Relaxed structures from a DFT study of SiMe3(NHSiMe3) adsorbed on Si(100)-(2×1), with one NH2 and one H on each dimer, and every NH2 on the same side of the row

They can include metastable forms and reference structures, such as a clean host or a free molecule. Learned potentials proposed many of the starting structures, and made any amorphous part.

A slab (C6H47N5Si58), relaxed in r2SCAN+rVV10 with the first 32 atoms held:
116
Lattice="10.8715 0 0 0 10.8715 0 0 0 35" pbc="T T F"
H 0.806 0.806 5.006
H 6.239 0.804 5
H 1.912 1.912 5.006
H 7.35 1.914 5
H 3.524 3.524 5.006
H 8.957 3.522 5
H 4.63 4.63 5.006
H 10.068 4.632 5
H 0.804 6.239 5
H 6.242 6.242 5.006
H 7.348 7.348 5.006
H 1.914 7.35 5
H 3.522 8.957 5
H 8.959 8.959 5.006
H 4.632 10.068 5
H 10.066 10.066 5.006
Si 0 0 5.928
Si 5.436 0 5.928
Si 2.718 2.718 5.928
Si 8.154 2.718 5.928
Si 0 5.436 5.928
Si 5.436 5.436 5.928
Si 2.718 8.154 5.928
Si 8.154 8.154 5.928
Si 4.077 1.359 7.287
Si 9.513 1.359 7.287
Si 1.359 4.077 7.287
Si 6.795 4.077 7.287
Si 4.077 6.795 7.287
Si 9.513 6.795 7.287
Si 1.359 9.513 7.287
Si 6.795 9.513 7.287
Si 8.13 0.021 8.644
Si 5.458 2.691 8.642
Si 10.85 2.743 8.644
Si 8.177 5.418 8.644
Si 2.693 5.459 8.643
Si 0.019 8.131 8.644
Si 5.414 8.179 8.646
Si 2.745 10.849 8.642
Si 1.368 1.363 9.914
Si 4.073 4.072 9.915
Si 6.799 6.803 9.924
Si 9.507 9.509 9.923
Si 6.79 1.352 10.083
Si 9.513 4.083 10.079
Si 1.357 6.795 10.081
Si 4.08 9.516 10.085
Si 2.722 2.715 11.246
Si 5.44 5.427 11.22
Si 0.013 10.867 11.218
Si 8.15 8.159 11.261
Si 8.159 2.711 11.465
Si 0.006 5.434 11.485
Si 2.723 8.15 11.475
Si 5.443 10.861 11.499
Si 9.614 1.296 12.691
Si 4.005 1.427 12.739
Si 1.448 4.014 12.736
Si 6.723 4.139 12.706
Si 4.171 6.724 12.705
Si 9.446 6.867 12.737
Si 1.289 9.586 12.717
Si 6.884 9.451 12.774
Si 2.197 0.509 13.941
Si 4.932 3.23 13.939
Si 7.645 5.922 13.928
Si 10.366 8.673 13.942
Si 0.507 2.237 13.966
Si 3.246 4.96 13.964
Si 5.949 7.64 13.971
Si 8.692 10.425 13.977
H 2.558 0.121 15.341
H 5.327 2.873 15.339
H 8.005 5.511 15.321
H 10.783 8.29 15.329
N 8.449 0.181 15.574
H 7.991 1.082 15.628
N 0.171 2.714 15.608
N 2.954 5.48 15.608
N 5.551 8.038 15.634
H 10.568 3.599 15.733
H 2.374 6.305 15.705
H 5.049 8.913 15.741
H 5.016 7.309 16.099
H 10.591 2.011 16.182
H 2.602 4.766 16.235
H 5.54 0.312 16.273
H 8.109 10.446 16.321
H 9.137 7.089 16.788
H 10.434 9.887 17.247
H 4.282 10.321 17.178
C 5.078 0.197 17.258
H 6.878 8.734 17.288
H 4.587 1.143 17.499
C 9.059 6.997 17.875
N 7.328 9.33 17.985
H 8.237 6.31 18.09
H 7.977 1.537 18.167
H 9.984 6.539 18.235
C 10.261 9.77 18.319
Si 6.312 10.601 18.587
Si 8.787 8.667 18.664
H 10.12 10.769 18.739
H 0.294 9.35 18.767
C 7.387 1.2 19.022
H 6.773 2.038 19.36
H 8.085 0.963 19.83
H 4.738 9.214 19.911
C 5.344 10.102 20.11
H 4.666 0.031 20.421
C 8.638 8.485 20.521
H 7.795 7.846 20.796
H 9.546 8.04 20.937
H 8.497 9.45 21.015
H 5.998 9.874 20.953

A slab (C6H47N5Si58), relaxed in r2SCAN+rVV10 with the first 32 atoms held:
116
Lattice="10.8715 0 0 0 10.8715 0 0 0 35" pbc="T T F"
H 0.806 0.806 5.006
H 6.239 0.804 5
H 1.912 1.912 5.006
H 7.35 1.914 5
H 3.524 3.524 5.006
H 8.957 3.522 5
H 4.63 4.63 5.006
H 10.068 4.632 5
H 0.804 6.239 5
H 6.242 6.242 5.006
H 7.348 7.348 5.006
H 1.914 7.35 5
H 3.522 8.957 5
H 8.959 8.959 5.006
H 4.632 10.068 5
H 10.066 10.066 5.006
Si 0 0 5.928
Si 5.436 0 5.928
Si 2.718 2.718 5.928
Si 8.154 2.718 5.928
Si 0 5.436 5.928
Si 5.436 5.436 5.928
Si 2.718 8.154 5.928
Si 8.154 8.154 5.928
Si 4.077 1.359 7.287
Si 9.513 1.359 7.287
Si 1.359 4.077 7.287
Si 6.795 4.077 7.287
Si 4.077 6.795 7.287
Si 9.513 6.795 7.287
Si 1.359 9.513 7.287
Si 6.795 9.513 7.287
Si 8.13 0.022 8.644
Si 5.458 2.691 8.643
Si 10.847 2.743 8.642
Si 8.175 5.419 8.644
Si 2.695 5.458 8.642
Si 0.018 8.131 8.645
Si 5.415 8.177 8.647
Si 2.746 10.848 8.641
Si 1.364 1.36 9.909
Si 4.076 4.073 9.915
Si 6.8 6.801 9.929
Si 9.505 9.509 9.925
Si 6.791 1.351 10.084
Si 9.508 4.08 10.08
Si 1.358 6.794 10.078
Si 4.084 9.517 10.085
Si 2.718 2.715 11.234
Si 5.445 5.421 11.23
Si 0.013 10.865 11.218
Si 8.148 8.162 11.266
Si 8.155 2.708 11.472
Si 0.004 5.432 11.477
Si 2.726 8.15 11.47
Si 5.446 10.862 11.503
Si 9.614 1.292 12.694
Si 4 1.432 12.725
Si 1.442 4.009 12.724
Si 6.724 4.134 12.727
Si 4.169 6.723 12.702
Si 9.449 6.863 12.73
Si 1.296 9.584 12.712
Si 6.881 9.45 12.789
Si 2.203 0.508 13.934
Si 4.909 3.233 13.942
Si 7.647 5.934 13.926
Si 10.381 8.661 13.935
Si 0.51 2.233 13.962
Si 3.223 4.968 13.955
Si 5.933 7.639 13.985
Si 8.709 10.411 13.979
H 2.579 0.125 15.333
H 5.263 2.844 15.342
H 8.018 5.557 15.326
H 10.798 8.282 15.323
N 8.508 0.143 15.593
N 0.169 2.701 15.602
N 2.89 5.518 15.583
H 2.277 6.324 15.639
N 5.511 7.986 15.643
H 8.05 1.036 15.716
H 10.625 3.614 15.744
H 5.34 8.95 15.892
H 4.78 7.399 16.031
H 10.532 2.016 16.149
H 2.534 4.813 16.22
H 7.432 3.262 16.307
H 8.257 10.38 16.338
H 10.229 5.814 16.497
H 8.404 8.273 16.628
H 4.724 4.67 17.332
C 7.605 3.001 17.354
H 7.159 2.019 17.542
H 8.684 2.913 17.508
H 6.862 6.365 17.457
C 10.373 5.831 17.581
C 8.718 8.391 17.67
H 9.641 8.975 17.685
H 0.443 6.348 17.788
H 10.484 4.8 17.929
N 7.428 5.883 18.15
H 7.939 8.949 18.197
C 5.011 4.284 18.314
H 4.596 3.277 18.407
Si 8.93 6.694 18.42
Si 6.866 4.287 18.507
H 4.537 4.917 19.069
C 7.369 3.81 20.243
C 9.319 6.831 20.243
H 8.453 3.719 20.34
H 10.215 7.439 20.395
H 6.94 2.84 20.506
H 9.502 5.859 20.702
H 8.497 7.304 20.784
H 7.027 4.54 20.98

A slab (C6H47N5Si58), relaxed in r2SCAN+rVV10 with the first 32 atoms held:
116
Lattice="10.8715 0 0 0 10.8715 0 0 0 35" pbc="T T F"
H 0.806 0.806 5.006
H 6.239 0.804 5
H 1.912 1.912 5.006
H 7.35 1.914 5
H 3.524 3.524 5.006
H 8.957 3.522 5
H 4.63 4.63 5.006
H 10.068 4.632 5
H 0.804 6.239 5
H 6.242 6.242 5.006
H 7.348 7.348 5.006
H 1.914 7.35 5
H 3.522 8.957 5
H 8.959 8.959 5.006
H 4.632 10.068 5
H 10.066 10.066 5.006
Si 0 0 5.928
Si 5.436 0 5.928
Si 2.718 2.718 5.928
Si 8.154 2.718 5.928
Si 0 5.436 5.928
Si 5.436 5.436 5.928
Si 2.718 8.154 5.928
Si 8.154 8.154 5.928
Si 4.077 1.359 7.287
Si 9.513 1.359 7.287
Si 1.359 4.077 7.287
Si 6.795 4.077 7.287
Si 4.077 6.795 7.287
Si 9.513 6.795 7.287
Si 1.359 9.513 7.287
Si 6.795 9.513 7.287
Si 8.132 0.025 8.644
Si 5.459 2.699 8.644
Si 10.847 2.741 8.643
Si 8.172 5.413 8.644
Si 2.697 5.461 8.645
Si 0.026 8.133 8.642
Si 5.413 8.175 8.645
Si 2.74 10.844 8.642
Si 1.355 1.352 9.913
Si 4.083 4.085 9.923
Si 6.79 6.792 9.925
Si 9.519 9.517 9.916
Si 6.795 1.363 10.081
Si 9.508 4.076 10.08
Si 1.364 6.8 10.084
Si 4.074 9.507 10.083
Si 2.723 2.708 11.215
Si 8.165 8.151 11.224
Si 0.003 10.87 11.245
Si 5.435 5.441 11.262
Si 8.158 2.714 11.487
Si 0.004 5.434 11.47
Si 2.726 8.146 11.498
Si 5.443 10.862 11.47
Si 9.601 1.295 12.738
Si 4.004 1.423 12.704
Si 1.448 4.004 12.694
Si 6.729 4.147 12.741
Si 9.447 6.869 12.716
Si 6.893 9.446 12.706
Si 1.289 9.583 12.737
Si 4.168 6.736 12.771
Si 2.213 0.516 13.937
Si 4.921 3.209 13.928
Si 7.657 5.952 13.942
Si 10.358 8.661 13.944
Si 0.528 2.244 13.962
Si 3.222 4.926 13.956
Si 5.977 7.694 13.988
Si 8.664 10.389 13.973
H 2.601 0.161 15.337
H 5.271 2.798 15.323
H 8.08 5.582 15.331
H 10.732 8.27 15.342
N 0.248 2.769 15.606
N 2.81 5.326 15.616
N 5.736 8.29 15.599
N 8.331 10.869 15.613
H 7.872 0.891 15.739
H 10.53 3.587 15.71
H 2.268 6.178 15.713
H 5.247 9.174 15.662
H 2.3 4.582 16.086
H 10.79 2.054 16.245
H 7.868 10.174 16.188
H 5.385 7.668 16.326
H 2.727 8.393 16.371
H 6.507 4.425 16.698
H 4.223 5.876 17.208
H 7.625 7.27 17.445
C 2.844 8.772 17.39
H 3.619 9.542 17.36
H 1.907 9.265 17.663
C 6.462 4.255 17.776
H 5.72 3.473 17.957
H 1.341 5.969 18.043
N 4.551 6.421 18.009
H 7.437 3.873 18.09
C 7.418 7.067 18.498
Si 3.281 7.428 18.625
Si 6.032 5.824 18.695
C 1.736 6.422 18.956
H 8.339 6.701 18.961
H 7.167 8.02 18.973
H 0.943 7.045 19.377
H 1.938 5.613 19.663
H 4.82 8.707 20.114
C 3.83 8.253 20.209
C 5.869 5.428 20.519
H 3.129 9.051 20.467
H 4.982 4.824 20.723
H 6.742 4.859 20.85
H 3.858 7.556 21.048
H 5.816 6.326 21.137
